Relaxed structures from a DFT study of the aqueous equilibrium [Bi(NH3)(H2O)7]³⁺ ⇌ [Bi(NH3)(OH)(H2O)4]²⁺ + 2 H2O + H⁺

They can include metastable forms and fragments. Learned potentials proposed many of the starting structures.

A dissolved species (1 Bi, 17 H, 1 N and 7 O atoms, charge +3, singlet), relaxed in B3LYP-D4 in a continuum of water:
26
pbc="F F F"
Bi 0.029 0.007 0
N -0.673 -1.533 1.744
H -1.316 -2.239 1.372
H -1.157 -1.037 2.499
H 0.128 -2.023 2.153
O 1.686 -1.847 -0.417
O -0.95 1.75 -1.768
O -0.56 1.945 1.475
O -0.929 -1.611 -1.667
O 1.829 0.203 1.759
O -2.491 0.194 0.161
O 2.107 1.183 -1.121
H -1.673 -1.233 -2.166
H 0.17 2.582 1.564
H 2.37 -1.875 0.273
H 2.84 0.565 -1.277
H -2.96 -0.631 -0.049
H 1.521 0.614 2.584
H -0.494 2.607 -1.728
H 2.549 0.776 1.442
H 1.292 -2.736 -0.424
H -1.315 2.458 1.14
H 1.865 1.514 -2.001
H -2.758 0.825 -0.53
H -0.826 1.444 -2.681
H -0.287 -1.902 -2.336

A dissolved species (1 Bi, 19 H, 1 N and 8 O atoms, charge +3, singlet), relaxed in B3LYP-D4 in a continuum of water:
29
pbc="F F F"
Bi -0.134 -0.089 0.02
N -0.814 0.622 -2.226
H -0.25 0.158 -2.945
H -0.71 1.633 -2.353
H -1.794 0.383 -2.404
O 1.978 -0.679 -1.277
O -1.803 1.856 0.373
O -0.369 0.523 2.585
O 0.013 -2.271 1.496
O 2.175 -0.071 1.683
O -2.496 -0.873 0.245
O 1.137 2.1 -0.125
O -0.484 -2.236 -1.321
H 2.741 -0.496 -0.702
H 2.126 -0.147 -2.077
H -2.215 2.262 -0.407
H -1.399 2.594 0.858
H 0.587 0.461 2.775
H -0.613 1.441 2.783
H 0.661 -2.198 2.215
H 0.317 -3.012 0.948
H 2.677 -0.892 1.805
H 2.842 0.615 1.522
H -3.015 -0.202 0.72
H -2.54 -1.675 0.793
H 1.95 2.017 -0.651
H 0.628 2.811 -0.547
H 0.163 -2.328 -2.04
H -1.356 -2.306 -1.744

A dissolved species (1 Bi, 15 H, 1 N and 6 O atoms, charge +3, singlet), relaxed in B3LYP-D4 in a continuum of water:
23
pbc="F F F"
Bi -0.306 0.215 -0.21
N 1.164 -0.085 1.623
H 1.386 0.815 2.062
H 2.045 -0.519 1.328
H 0.736 -0.687 2.335
O -1.454 -0.965 -2.317
O -1.907 -1.025 1.209
O 0.746 2.528 -0.373
O 1.696 0.015 -1.672
O -1.469 1.776 1.384
O 0.2 -2.203 -0.279
H -1.139 -0.596 -3.159
H -1.576 1.454 2.295
H 1.448 2.698 0.279
H -0.158 -2.549 -1.116
H 2.096 -0.871 -1.708
H -1.962 -1.967 0.973
H 1.14 -2.454 -0.268
H 2.417 0.621 -1.431
H -1.031 2.641 1.459
H 1.16 2.682 -1.239
H -2.417 -0.841 -2.333
H -2.816 -0.682 1.156

A dissolved species (1 Bi, 13 H, 1 N and 5 O atoms, charge +3, singlet), relaxed in B3LYP-D4 in a continuum of water:
20
pbc="F F F"
Bi 0.3 0.213 -0.799
N -0.542 -0.351 1.292
H -0.926 0.479 1.759
H 0.193 -0.746 1.89
H -1.293 -1.046 1.201
O -0.069 2.59 -0.128
O -0.842 -1.832 -1.597
O -2.054 0.828 -1.211
O 1.854 -1.7 -0.465
O 2.264 0.953 0.513
H 2.065 1.531 1.27
H 1.843 -2.117 0.414
H -2.297 1.72 -0.908
H -1.797 -1.769 -1.77
H -0.533 2.715 0.718
H 0.754 3.102 -0.053
H -2.736 0.231 -0.857
H -0.726 -2.615 -1.03
H 2.825 0.239 0.861
H 1.72 -2.425 -1.1

A dissolved species (1 Bi, 13 H, 1 N and 5 O atoms, charge +3, singlet), relaxed in B3LYP-D4 in a continuum of water:
20
pbc="F F F"
Bi 0.334 0.213 -0.787
N -0.491 -0.35 1.31
H -0.995 0.441 1.725
H 0.273 -0.615 1.944
H -1.14 -1.143 1.24
O -0.054 2.58 -0.122
O -0.813 -1.823 -1.663
O -2.044 0.793 -1.142
O 1.749 -1.774 -0.43
O 2.336 0.976 0.452
H 2.144 1.531 1.227
H 2.089 -1.923 0.47
H -2.404 1.521 -0.608
H -1.464 -1.615 -2.356
H -0.586 2.706 0.683
H 0.759 3.095 0.019
H -2.663 0.05 -1.033
H -1.299 -2.34 -0.998
H 2.943 0.284 0.767
H 1.326 -2.607 -0.699

A dissolved species (1 Bi, 13 H, 1 N and 5 O atoms, charge +3, singlet), relaxed in B3LYP-D4 in a continuum of water:
20
pbc="F F F"
Bi 0.285 0.223 -0.799
N -0.554 -0.344 1.292
H -0.561 0.473 1.914
H 0.023 -1.074 1.726
H -1.514 -0.698 1.212
O -0.109 2.592 -0.133
O -0.866 -1.85 -1.483
O -2.049 0.826 -1.297
O 1.914 -1.659 -0.496
O 2.226 0.96 0.547
H 2.022 1.497 1.332
H 1.772 -2.202 0.299
H -2.278 1.742 -1.063
H -1.831 -1.872 -1.365
H -0.598 2.717 0.699
H 0.713 3.104 -0.033
H -2.748 0.269 -0.914
H -0.527 -2.654 -1.053
H 2.793 0.234 0.857
H 1.887 -2.284 -1.241

A dissolved species with 12 outer waters (1 Bi, 41 H, 1 N and 19 O atoms, charge +3, singlet), relaxed in B3LYP-D4 in a continuum of water:
62
pbc="F F F"
Bi 0.185 -0.185 0.625
N -0.478 -1.948 2.17
H -1.182 -2.556 1.739
H -0.891 -1.549 3.017
H 0.32 -2.521 2.452
O 2.007 -1.848 0.573
O -0.393 1.279 -1.594
O -0.764 2.208 1.395
O -0.427 -1.852 -1
O 1.253 0.342 2.9
O -2.27 -0.173 0.838
O 2.456 1.125 -0.158
H -1.229 -1.584 -1.53
H -0.108 2.95 1.351
H 2.683 -1.613 -0.107
H 2.94 0.488 -0.732
H -2.671 -1.078 0.743
H 0.513 0.681 3.468
H 0.188 2.074 -1.604
H 1.886 1.094 2.782
H 2.467 -1.896 1.452
H -1.494 2.459 0.807
H 2.2 1.889 -0.722
H -2.682 0.395 0.141
H -0.275 0.829 -2.462
H 0.294 -1.981 -1.667
O 1.367 3.359 -1.332
H 1.739 3.983 -1.973
H 1.306 3.832 -0.468
O -2.543 -1.167 -2.529
H -2.944 -0.353 -2.154
H -3.19 -1.894 -2.388
O 3.488 -0.978 -1.546
H 4.377 -1.229 -1.837
H 2.85 -1.333 -2.214
O -4.167 -3.293 -1.818
H -5.13 -3.236 -1.928
H -3.923 -4.16 -2.182
O -3.048 1.282 -1.294
H -3.571 2.09 -1.41
H -2.1 1.513 -1.468
O 2.838 -1.877 3.139
H 2.302 -1.059 3.262
H 3.746 -1.628 3.371
O -0.4 -0.204 -3.943
H -1.253 -0.615 -3.673
H -0.545 0.182 -4.82
O -3.17 -2.705 0.719
H -3.554 -2.96 -0.151
H -3.861 -2.902 1.37
O 1.172 4.103 1.284
H 1.094 4.961 1.727
H 1.918 3.622 1.719
O 2.994 2.294 2.183
H 3.043 1.848 1.299
H 3.902 2.389 2.505
O 1.432 -1.949 -3.007
H 0.863 -1.333 -3.532
H 1.514 -2.758 -3.534
O -1.014 1.327 3.992
H -1.103 1.77 3.116
H -0.958 2.046 4.639

A dissolved species with 12 outer waters (1 Bi, 39 H, 1 N and 18 O atoms, charge +3, singlet), relaxed in B3LYP-D4 in a continuum of water:
59
pbc="F F F"
Bi -0.616 -0.001 -0.137
N 0.901 -0.498 1.613
H 1.87 -0.452 1.258
H 0.731 -1.438 1.978
H 0.807 0.169 2.383
O -2.795 -0.603 -1.707
O -2.062 -1.428 1.29
O 0.601 2.172 0.201
O 0.916 0.21 -2.123
O -2.212 1.534 1.166
O 0.097 -2.281 -0.573
H -2.924 0.008 -2.45
H -1.926 1.612 2.114
H 0.841 2.382 1.148
H -0.544 -2.711 -1.193
H 1.531 -0.567 -2.131
H -2.099 -2.4 1.054
H 0.993 -2.297 -1.004
H 1.509 0.998 -2.057
H -2.106 2.435 0.766
H 1.409 2.289 -0.358
H -3.523 -0.414 -1.068
H -2.982 -1.097 1.154
O -1.27 1.584 3.699
H -1.291 0.611 3.906
H -1.775 2.023 4.4
O 2.269 4.627 -3.147
H 1.682 4.512 -3.912
H 1.871 5.355 -2.643
O 1.03 2.738 2.773
H 0.25 2.315 3.21
H 1.808 2.333 3.185
O -2.404 -3.994 0.628
H -2.31 -3.908 -0.347
H -1.69 -4.592 0.9
O -1.542 3.875 -0.06
H -0.679 3.409 -0.144
H -1.88 3.958 -0.965
O 2.509 -1.924 -1.644
H 3.089 -2.509 -2.186
H 3.063 -1.497 -0.952
O -2.012 -3.204 -1.984
H -2.419 -2.307 -2.046
H -2.059 -3.6 -2.867
O 3.599 -0.416 0.395
H 4.363 -0.701 0.921
H 3.834 0.47 0.075
O -1.435 -1.089 3.974
H -1.645 -1.286 3.031
H -0.596 -1.542 4.147
O -4.296 -0.061 0.516
H -3.773 0.716 0.824
H -5.206 0.06 0.826
O 2.529 2.37 -1.661
H 2.453 3.194 -2.208
H 3.477 2.206 -1.542
O 4.103 -3.563 -3.159
H 3.793 -4.483 -3.175
H 4.142 -3.304 -4.093

A dissolved species (1 Bi, 12 H, 1 N and 5 O atoms, charge +2, singlet), relaxed in B3LYP-D4 in a continuum of water:
19
pbc="F F F"
Bi -0.228 -0.512 0.11
N 1.314 -0.562 1.981
H 0.823 -0.714 2.867
H 1.817 0.328 2.052
H 2.01 -1.306 1.878
O -1.516 0.28 2.105
O 1.954 -1.404 -0.795
O 0.576 1.437 -0.053
O -2.446 0.558 -0.739
O -0.361 -0.293 -2.514
H -2.469 0.326 1.92
H -1.264 1.18 2.376
H 1.855 -1.625 -1.737
H 2.675 -0.752 -0.764
H 0.146 1.91 -0.786
H -2.628 1.44 -0.375
H -2.3 0.698 -1.69
H 0.415 0.166 -2.876
H -0.373 -1.155 -2.961

A dissolved species (1 Bi, 10 H, 1 N and 4 O atoms, charge +2, singlet), relaxed in B3LYP-D4 in a continuum of water:
16
pbc="F F F"
Bi 1.006 -0.114 0.151
N -1.254 -0.414 -0.364
H -1.519 -1.398 -0.249
H -1.844 0.152 0.254
H -1.456 -0.142 -1.333
O -0.044 0.894 2.097
O 0.958 -1.908 1.299
O 1.302 -1.659 -1.746
O -0.006 2.284 -0.621
H -0.2 1.849 1.984
H 0.492 0.805 2.905
H 0.245 -1.899 1.96
H 0.772 -2.473 -1.675
H 1.083 -1.278 -2.615
H 0.652 2.983 -0.472
H -0.188 2.32 -1.575

A dissolved species (1 Bi, 8 H, 1 N and 3 O atoms, charge +2, singlet), relaxed in B3LYP-D4 in a continuum of water:
13
pbc="F F F"
Bi 0.234 0.205 -1.096
N -0.608 0.694 1.037
H -0.679 1.707 1.189
H 0.012 0.304 1.756
H -1.542 0.287 1.165
O -1.725 -1.21 -1.35
O 1.168 -1.505 -0.31
O 2.236 1.212 -0.196
H 2.195 2.182 -0.115
H 0.695 -2.311 -0.58
H -2.528 -0.731 -1.621
H -1.97 -1.717 -0.555
H 2.513 0.882 0.678

A dissolved species (1 Bi, 10 H, 1 N and 4 O atoms, charge +2, singlet), relaxed in B3LYP-D4 in a continuum of water:
16
pbc="F F F"
Bi 1.048 0.146 0.109
N -1.287 0.336 0.209
H -1.574 0.669 1.135
H -1.733 -0.572 0.043
H -1.641 0.996 -0.493
O 0.668 -2.237 -0.122
O 1.044 -0.251 2.2
O 0.957 2.444 0.978
O 0.102 -0.54 -2.369
H 0.187 -2.406 -0.953
H 0.136 -2.636 0.589
H 0.789 -1.169 2.393
H 0.721 3.117 0.317
H 0.339 2.574 1.72
H -0.583 0.041 -2.739
H 0.826 -0.513 -3.016

A dissolved species (1 Bi, 12 H, 1 N and 5 O atoms, charge +2, singlet), relaxed in B3LYP-D4 in a continuum of water:
19
pbc="F F F"
Bi -0.036 -0.179 -0.366
N -1.183 -1.697 1.147
H -2.038 -1.27 1.517
H -1.451 -2.57 0.682
H -0.587 -1.94 1.944
O -0.296 2.15 -1.502
O 1.75 -1.608 0.702
O -2.465 0.362 -0.764
O 2.261 1.045 -0.692
O -0.064 0.989 1.393
H 2.766 1.123 0.134
H 0.308 1.868 1.21
H -3.044 -0.417 -0.824
H -0.822 2.125 -2.319
H 1.672 -2.555 0.493
H 0.593 2.434 -1.774
H 2.631 -1.348 0.381
H -2.845 0.909 -0.055
H 2.851 0.577 -1.306

A dissolved species (1 Bi, 14 H, 1 N and 6 O atoms, charge +2, singlet), relaxed in B3LYP-D4 in a continuum of water:
22
pbc="F F F"
Bi -0.05 0.213 0.033
N -1.11 -1.856 0.735
H -0.461 -2.648 0.696
H -1.91 -2.081 0.137
H -1.454 -1.781 1.697
O -0.232 -1.55 -2.29
O -2.356 0.823 0.893
O 1.693 -1.537 -0.282
O -0.335 2.793 0.561
O 0.671 0.406 2.026
O 2.294 1.341 -0.555
H -0.995 -2.14 -2.395
H 2.545 -1.095 -0.441
H 0.28 3.072 1.26
H 0.897 -0.456 2.411
H -2.377 1.796 0.878
H 2.566 1.938 0.162
H -3.083 0.536 0.316
H 1.422 -1.91 -1.145
H -0.102 3.337 -0.209
H 2.227 1.912 -1.338
H -0.133 -1.113 -3.15

A dissolved species (1 Bi, 10 H, 1 N and 4 O atoms, charge +2, singlet), relaxed in B3LYP-D4 in a continuum of water:
16
pbc="F F F"
Bi 0.374 0.286 -0.412
N 0.689 0.988 1.841
H 1.609 0.711 2.199
H -0.024 0.569 2.448
H 0.612 2.007 1.924
O -1.479 -0.342 0.376
O -0.333 -1.338 -2.311
O -0.743 2.501 -0.525
O 1.302 -1.727 0.627
H -2.02 -0.75 -0.32
H -0.607 -2.212 -1.985
H 0.395 -1.515 -2.93
H -0.559 2.98 -1.352
H -1.712 2.415 -0.482
H 1.895 -2.215 0.028
H 0.603 -2.359 0.873

A dissolved species with 12 outer waters (1 Bi, 38 H, 1 N and 18 O atoms, charge +2, singlet), relaxed in B3LYP-D4 in a continuum of water:
58
pbc="F F F"
Bi -0.14 0.321 -0.342
N -1.253 -1.693 0.165
H -0.688 -2.535 -0.024
H -2.082 -1.74 -0.435
H -1.573 -1.74 1.145
O -0.85 -0.776 -2.732
O -2.445 1.1 0.034
O 1.86 -1.07 -0.518
O 0.763 2.981 -0.402
O 0.392 0.618 1.746
O 3.587 0.905 -0.849
H -1.831 -0.655 -2.687
H 2.597 -0.41 -0.705
H 1.462 2.907 0.286
H 0.459 -0.198 2.292
H -2.359 2.09 0.073
H 3.373 1.37 -0.008
H -2.791 0.833 0.943
H 1.735 -1.657 -1.321
H 1.236 2.92 -1.267
H 3.145 1.441 -1.545
H -0.509 -0.12 -3.382
O 1.113 -2.713 -2.475
H 0.319 -2.164 -2.66
H 0.808 -3.382 -1.822
O 0.383 1.08 -4.382
H 0.827 0.643 -5.128
H -0.226 1.713 -4.796
O -1.742 3.675 0.358
H -2.11 4.487 -0.021
H -0.824 3.584 0.004
O -3.472 -0.208 -2.214
H -3.251 0.272 -1.384
H -4.041 -0.943 -1.94
O 2.11 -2.946 1.449
H 3.021 -3.235 1.608
H 2.163 -2.223 0.776
O -1.203 2.476 2.936
H -0.578 1.817 2.534
H -1.45 3.045 2.181
O -3.202 0.574 2.514
H -2.805 -0.291 2.771
H -2.566 1.254 2.842
O -2.01 -1.858 3.027
H -1.055 -1.869 3.28
H -2.417 -2.622 3.46
O 2.589 2.104 1.474
H 2.949 2.491 2.284
H 1.832 1.511 1.742
O 2.135 2.422 -2.708
H 2.59 3.103 -3.225
H 1.546 1.95 -3.344
O 0.67 -1.66 3.352
H 1.255 -2.199 2.763
H 1.152 -1.537 4.183
O 0.345 -4.19 -0.263
H 1.015 -3.963 0.421
H 0.041 -5.088 -0.063

A dissolved species with 12 outer waters (1 Bi, 36 H, 1 N and 17 O atoms, charge +2, singlet), relaxed in B3LYP-D4 in a continuum of water:
55
pbc="F F F"
Bi 0.191 0.624 -0.995
N -1.604 -0.98 -0.472
H -2.51 -0.518 -0.374
H -1.677 -1.66 -1.232
H -1.43 -1.499 0.391
O 0.938 2.968 -1.674
O 1.17 -1.709 -0.347
O -1.748 1.3 -2.436
O 2.167 1.23 0.465
O -0.814 1.61 0.638
H 2.311 0.604 1.221
H -0.307 2.402 0.91
H -1.934 0.493 -2.993
H 0.971 3.506 -0.853
H 0.841 -1.904 0.569
H 0.277 3.392 -2.277
H 2.154 -1.734 -0.274
H -2.513 1.456 -1.819
H 2.98 1.143 -0.102
O -4.269 0.033 1.456
H -4.48 -0.856 1.134
H -3.392 -0.057 1.898
O -0.973 3.729 -3.455
H -1.598 4.418 -3.184
H -1.403 2.877 -3.208
O -0.222 -4.329 3.435
H -0.23 -5.064 2.801
H -1.09 -4.375 3.867
O -1.691 -0.009 2.567
H -1.325 0.661 1.923
H -1.672 0.422 3.435
O 2.649 -0.612 2.409
H 2.926 -0.367 3.305
H 1.803 -1.123 2.499
O 4.295 0.695 -1.108
H 4.347 -0.206 -0.709
H 5.135 1.123 -0.885
O 1.135 3.693 0.987
H 1.732 2.911 0.992
H 1.536 4.359 1.565
O 0.19 -2.552 -2.848
H 0.535 -2.4 -1.94
H 0.01 -3.502 -2.898
O -1.843 -0.959 -3.872
H -2.658 -1.482 -3.837
H -1.143 -1.544 -3.49
O 3.878 -1.669 0.206
H 3.64 -1.382 1.12
H 4.393 -2.485 0.299
O 0.294 -1.908 2.224
H 0.074 -2.765 2.66
H -0.441 -1.281 2.43
O -3.335 1.983 -0.361
H -3.824 1.306 0.156
H -2.45 1.992 0.08

A dissolved species with 12 outer waters (1 Bi, 40 H, 1 N and 19 O atoms, charge +2, singlet), relaxed in B3LYP-D4 in a continuum of water:
61
pbc="F F F"
Bi 0.069 0.312 0.486
N -1.907 1.299 1.496
H -1.91 1.106 2.5
H -2.764 0.912 1.094
H -1.926 2.317 1.37
O 1.406 0.285 -1.857
O -0.232 -2.511 -0.777
O 0.437 0.475 2.958
O -1.478 -1.814 1.473
O 0.881 2.346 0.618
O -1.501 0.952 -1.345
O 2.661 -0.36 1.025
H 2.266 -0.188 -1.801
H 1.597 1.232 -2.053
H -0.622 -2.732 -1.648
H 0.641 -2.963 -0.731
H 0.473 -0.441 3.33
H 1.309 0.899 3.109
H -1.187 -2.293 0.661
H -2.459 -1.688 1.407
H 1.265 2.601 -0.247
H -1.441 1.925 -1.546
H -1.255 0.489 -2.196
H 2.97 0.368 1.603
H 2.656 -1.189 1.577
O -1.026 4.19 0.786
H -0.717 5.042 1.127
H -0.239 3.574 0.815
O 2.294 -3.562 -0.453
H 2.571 -4.406 -0.841
H 2.873 -2.871 -0.855
O -0.647 -0.286 -3.558
H -0.921 -1.228 -3.516
H 0.226 -0.244 -3.105
O 2.72 1.959 2.521
H 3.202 2.713 2.89
H 2.117 2.308 1.809
O -4.158 -1.421 1.205
H -4.212 -0.811 0.425
H -4.55 -0.928 1.942
O -1.199 3.591 -1.838
H -1.834 4.082 -2.381
H -1.234 3.985 -0.927
O 2.552 -2.76 2.232
H 2.387 -3.206 1.373
H 1.684 -2.706 2.692
O 1.476 3.001 -2.091
H 2.05 3.649 -2.526
H 0.553 3.335 -2.179
O 0.184 -2.176 3.524
H -0.548 -2.167 2.852
H -0.179 -2.577 4.328
O 3.595 -1.281 -1.287
H 3.474 -0.877 -0.389
H 4.527 -1.161 -1.523
O -4.133 0.157 -1.024
H -3.212 0.487 -1.152
H -4.685 0.953 -0.997
O -1.448 -2.956 -3.267
H -2.405 -3.114 -3.247
H -1.093 -3.625 -3.874
